Relaxed structures from a DFT study of a regular Si-Si bond near the interface of Si4O5N2 on Si(001)

They can include metastable forms and reference structures, such as a clean host or a free molecule. Learned potentials proposed many of the starting structures, and made any amorphous part.

A reaction's end (H8N22O55Si154), relaxed in HSE06:
239
Lattice="11.5491 0 0 0 11.5491 0 -0.5436 -0.5228 28.8671" pbc="T T T"
H 6.012 2.638 0.027
O 10.924 7.28 0.157
O 0.523 11.304 0.199
O 3.37 11.339 0.341
Si 10.443 11.394 0.446
Si 9.284 3.767 0.568
O 5.174 6.071 0.606
Si 5.01 11.308 0.636
Si 2.147 3.563 0.695
Si 4.583 7.582 0.678
O 7.855 0.894 0.758
Si 9.495 7.434 1.024
Si 2.282 7.602 1.042
Si 5.014 3.311 1.058
Si 1.906 11.36 1.113
Si 9.242 1.609 1.582
O 5.562 8.103 1.869
Si 1.791 5.541 2.048
Si 9.622 9.577 1.954
Si 5.51 5.331 2.065
Si 9.403 5.473 2.214
Si 5.436 1.451 2.272
Si 1.745 1.825 2.257
Si 5.593 9.702 2.298
Si 1.846 9.448 2.398
Si 11.178 1.86 3.318
Si 7.547 1.807 3.358
Si 7.439 5.625 3.448
Si 7.675 9.694 3.387
Si 11.404 5.549 3.456
Si 3.65 5.576 3.525
Si 11.366 9.47 3.541
Si 3.592 1.755 3.671
Si 3.725 9.606 3.739
Si 7.524 7.652 4.708
Si 11.349 -0.053 4.763
Si 7.575 -0.033 4.84
Si 7.48 3.697 4.809
Si 11.368 3.658 4.841
Si 11.367 7.504 4.821
Si 3.677 3.712 4.95
Si 3.713 7.547 4.876
Si 3.619 -0.083 5.079
Si 9.421 7.551 6.149
Si 5.648 -0.107 6.232
Si 9.479 -0.087 6.197
Si 1.715 3.703 6.25
Si 9.428 3.726 6.184
Si 1.744 7.546 6.193
Si 5.654 7.575 6.186
Si 1.635 -0.104 6.258
Si 5.62 3.704 6.255
Si 1.699 9.488 7.54
Si 9.443 9.501 7.516
Si 1.719 1.793 7.616
Si 5.621 1.781 7.608
Si 9.453 1.809 7.578
Si 1.739 5.646 7.59
Si 5.636 5.657 7.574
Si 9.425 5.651 7.556
Si 5.608 9.498 7.559
Si 3.672 1.765 8.928
Si 3.688 5.655 8.932
Si 11.354 5.657 8.942
Si 3.639 9.508 8.875
Si 7.534 9.505 8.911
Si 11.352 9.498 8.912
Si 7.536 1.774 8.95
Si 11.362 1.796 8.965
Si 7.532 5.648 8.956
Si 3.654 -0.156 10.288
Si -0.177 -0.146 10.316
Si 7.52 -0.146 10.323
Si -0.175 3.713 10.299
Si 3.681 3.691 10.264
Si 7.519 3.697 10.279
Si -0.18 7.607 10.286
Si 3.648 7.616 10.266
Si 7.526 7.601 10.284
Si 1.769 3.674 11.639
Si 5.595 3.696 11.629
Si 9.434 3.659 11.619
Si 9.455 7.623 11.635
Si 5.577 7.676 11.611
Si 1.759 -0.158 11.692
Si 5.561 -0.15 11.664
Si 9.452 -0.142 11.685
Si 1.74 7.578 11.666
Si 9.476 5.628 12.842
Si 5.532 5.707 12.842
Si 5.559 1.77 13.016
Si 1.751 5.602 12.965
Si 1.743 1.77 13.06
Si 9.439 1.774 13.055
Si 1.798 9.478 13.088
Si 5.61 9.535 13.114
Si 9.442 9.509 13.08
Si 7.508 5.784 14.036
Si -0.219 5.451 14.248
Si 3.693 5.682 14.305
Si -0.188 1.722 14.439
Si 7.475 1.733 14.38
Si 3.671 1.822 14.435
Si -0.159 9.432 14.403
Si 3.709 9.467 14.53
Si 7.549 9.635 14.518
Si 7.323 3.869 15.282
Si -0.13 7.373 15.53
Si 7.523 7.552 15.584
Si 3.608 3.817 15.74
Si -0.192 -0.222 15.808
Si 3.728 -0.091 15.816
Si -0.272 3.627 15.83
Si 3.734 7.476 15.868
Si 7.61 -0.005 16.058
Si 9.057 3.867 16.747
Si 5.617 4.45 16.794
Si 9.477 7.083 16.769
Si 5.779 6.8 16.946
Si 1.686 6.879 16.919
Si 1.74 0.197 17.018
H 1.723 1.696 17.021
Si 1.697 4.377 17.054
Si 5.566 -0.033 17.317
N 9.282 5.433 17.415
Si 9.67 -0.033 17.473
O 8.289 2.764 17.772
O 1.386 7.831 18.231
O 5.348 10.123 18.218
O 6.028 3.95 18.339
N 5.637 1.349 18.434
N 9.75 7.64 18.407
O 10.23 1.114 18.537
O 1.969 3.716 18.542
O 6.284 6.979 18.504
O 9.456 10.238 18.451
Si 6.89 2.6 18.602
Si 9.69 6.018 18.946
Si 1.837 -0.047 19.353
Si 9.374 8.944 19.413
O 11.119 5.459 19.463
N 3.55 -0.097 19.621
O 3.411 8.674 19.577
Si 4.418 9.948 19.56
Si 1.805 8.373 19.685
Si 4.529 1.327 19.794
N 1.037 1.492 19.943
Si 7.133 7.07 19.882
Si 10.862 1.318 20.035
Si 1.91 3.044 20.017
N 7.791 8.673 20.018
N 1.182 9.991 20.041
O 7.394 2.31 20.104
N 8.479 5.935 20.128
N 3.469 2.53 20.566
O 1.345 7.107 20.682
O 10.368 9.03 20.746
O 7.541 -0.303 20.839
Si 0.436 5.706 20.815
O 5.402 9.711 20.82
O 10.612 -0.009 20.912
O 10.138 2.486 20.901
H 6.138 6.844 20.933
O 1.316 4.301 20.962
Si 7.003 9.741 21.08
Si 7.031 1.189 21.238
Si -0.102 10.188 21.169
N 5.352 1.176 21.348
Si 9.007 5.642 21.729
N 10.742 5.855 22.034
H 2.89 0.529 22.089
Si 3.86 1.626 22.067
O 8.621 4.152 22.216
Si 9.242 2.667 22.261
O 7.977 1.663 22.459
O 8.08 6.673 22.568
O 7.299 9.25 22.609
O 0.541 10.351 22.66
Si 7.214 7.798 23.32
O 5.626 7.418 23.384
O 3.914 2.07 23.642
O 10.158 2.443 23.565
H 1.281 4.725 23.732
Si 10.952 6.126 23.724
O 10.816 7.71 24.066
Si 0.999 10.877 24.148
N 0.847 5.42 24.322
O 2.49 -0.048 24.366
H 7.023 4.39 24.37
O 3.226 8.092 24.352
O 9.629 5.521 24.465
O 0.044 0.541 24.6
Si 4.704 7.529 24.706
Si 3.572 1.043 24.895
Si 10.489 1.658 24.931
N 7.812 7.723 24.925
N 0.883 9.472 25.117
N 7.097 4.93 25.22
O 4.903 0.226 25.324
Si 8.376 6.076 25.332
Si 10.916 8.729 25.322
O 9.791 9.881 25.348
O 4.596 6.047 25.403
O 9.223 0.896 25.593
Si 2.195 8.492 25.558
N 5.373 8.637 25.839
O 11.018 2.758 25.976
Si 1.337 5.53 25.974
Si 7.059 8.815 26.04
N 7.296 10.531 25.989
O 3.102 1.939 26.167
Si 5.726 5.194 26.207
O 1.808 7.058 26.214
Si 8.938 10.973 26.198
O 2.472 4.455 26.421
Si 5.94 -0.094 26.539
O 10.88 7.904 26.705
O 2.953 9.373 26.667
N 5.081 3.716 26.857
O 6.555 1.352 26.999
N -0.016 5.24 27.002
N 8.865 6.16 26.951
Si 3.389 3.283 27.059
Si 4.454 9.151 27.189
Si -0.421 3.6 27.345
O 6.298 6.069 27.446
Si 10.457 6.509 27.424
O 7.465 8.393 27.556
Si 6.204 2.747 27.698
N 5.114 10.619 27.842
O 9.311 10.897 27.772
Si 7.645 6.816 27.971
O 0.717 2.861 28.211
O 9.832 3.537 28.27
O 4.4 7.97 28.272
O 7.368 3.465 28.496
H 1.223 7.305 28.549
H 7.527 -0.103 28.817
N 3.182 2.994 28.78
